Relaxed crystal structures

VPdSi (Pnma), relaxed in PBEsol:
{"group": "Pnma", "cell": {"a": 6.115, "b": 3.707, "c": 7.236}, "sites": [["V", "4c", 0.0299, 0.25, 0.1673], ["Pd", "4c", 0.149, 0.25, 0.5623], ["Si", "4c", 0.7547, 0.25, 0.6279]]}

CoPd11Si6 (Amm2), relaxed in r2SCAN:
{"group": "Amm2", "cell": {"a": 6.938, "b": 11.145, "c": 6.5}, "sites": [["Co", "2a", 0, 0, 0.3777], ["Pd", "2b", 0.5, 0, 0.4022], ["Pd", "4d", 0, 0.2088, 0.8209], ["Pd", "4e", 0.5, 0.1888, 0.7861], ["Pd", "4c", 0.2228, 0, 0.7304], ["Pd", "8f", 0.258, 0.3687, 0.6307], ["Si", "2a", 0, 0, 0.0186], ["Si", "2b", 0.5, 0, -0.0178], ["Si", "8f", 0.2478, 0.1647, 0.4966]]}

CoPd11Si4 (Pm), relaxed in r2SCAN:
{"group": "Pm", "cell": {"a": 5.79, "b": 7.486, "c": 5.293, "beta": 90.4}, "sites": [["Co", "1a", 0, 0, 0.905], ["Pd", "1a", 0.5073, 0, 0.5846], ["Pd", "1b", -0.0057, 0.5, 0.088], ["Pd", "1b", 0.5016, 0.5, 0.3962], ["Pd", "2c", 0.1775, 0.1957, 0.3074], ["Pd", "2c", 0.6841, 0.1937, 0.1621], ["Pd", "2c", 0.8307, 0.2953, 0.6725], ["Pd", "2c", 0.32, 0.3004, 0.8121], ["Si", "1a", 0.8984, 0, 0.4716], ["Si", "1a", 0.3899, 0, 0.0144], ["Si", "1b", 0.1086, 0.5, 0.5167], ["Si", "1b", 0.606, 0.5, 0.9619]]}

CoPd17Ge3Si6 (Amm2), relaxed in r2SCAN:
{"group": "Amm2", "cell": {"a": 10.393, "b": 11.459, "c": 6.535}, "sites": [["Co", "2a", 0, 0, 0.4018], ["Pd", "4c", 0.3359, 0, 0.3932], ["Pd", "4d", 0, 0.1967, 0.8018], ["Pd", "8f", 0.3295, 0.1958, 0.8026], ["Pd", "4c", 0.162, 0, 0.7149], ["Pd", "2b", 0.5, 0, 0.7271], ["Pd", "8f", 0.1635, 0.3662, 0.6446], ["Pd", "4e", 0.5, 0.3601, 0.6361], ["Ge", "2a", 0, 0, -0.0022], ["Ge", "4c", 0.3322, 0, 0.9995], ["Si", "8f", 0.1697, 0.1713, 0.5041], ["Si", "4e", 0.5, 0.1656, 0.5]]}

CoPd17Si9 (Amm2), relaxed in r2SCAN:
{"group": "Amm2", "cell": {"a": 10.44, "b": 11.286, "c": 6.44}, "sites": [["Co", "2a", 0, 0, 0.4029], ["Pd", "4c", 0.3341, 0, 0.3929], ["Pd", "4d", 0, 0.1962, 0.7992], ["Pd", "8f", 0.3304, 0.1958, 0.8033], ["Pd", "4c", 0.1634, 0, 0.7282], ["Pd", "2b", 0.5, 0, 0.7366], ["Pd", "8f", 0.1629, 0.3707, 0.6372], ["Pd", "4e", 0.5, 0.3665, 0.632], ["Si", "2a", 0, 0, -0.0033], ["Si", "4c", 0.3323, 0, 0.0002], ["Si", "8f", 0.1692, 0.1703, 0.5024], ["Si", "4e", 0.5, 0.1664, 0.5007]]}

CoNiPd4Si3 (Amm2), relaxed in r2SCAN:
{"group": "Amm2", "cell": {"a": 3.423, "b": 11.146, "c": 6.291}, "sites": [["Co", "2a", 0, 0, 0.375], ["Pd", "4d", 0, 0.189, 0.7392], ["Ni", "2b", 0.5, 0, 0.6849], ["Pd", "4e", 0.5, 0.3719, 0.5906], ["Si", "2a", 0, 0, -0.0611], ["Si", "4e", 0.5, 0.164, 0.4602]]}

CoNiPd4Si3 (Amm2), relaxed in PBEsol:
{"group": "Amm2", "cell": {"a": 3.388, "b": 10.928, "c": 6.303}, "sites": [["Co", "2a", 0, 0, 0.375], ["Pd", "4d", 0, 0.1884, 0.7567], ["Ni", "2b", 0.5, 0, 0.7111], ["Pd", "4e", 0.5, 0.3674, 0.6027], ["Si", "2a", 0, 0, -0.0321], ["Si", "4e", 0.5, 0.1544, 0.4725]]}
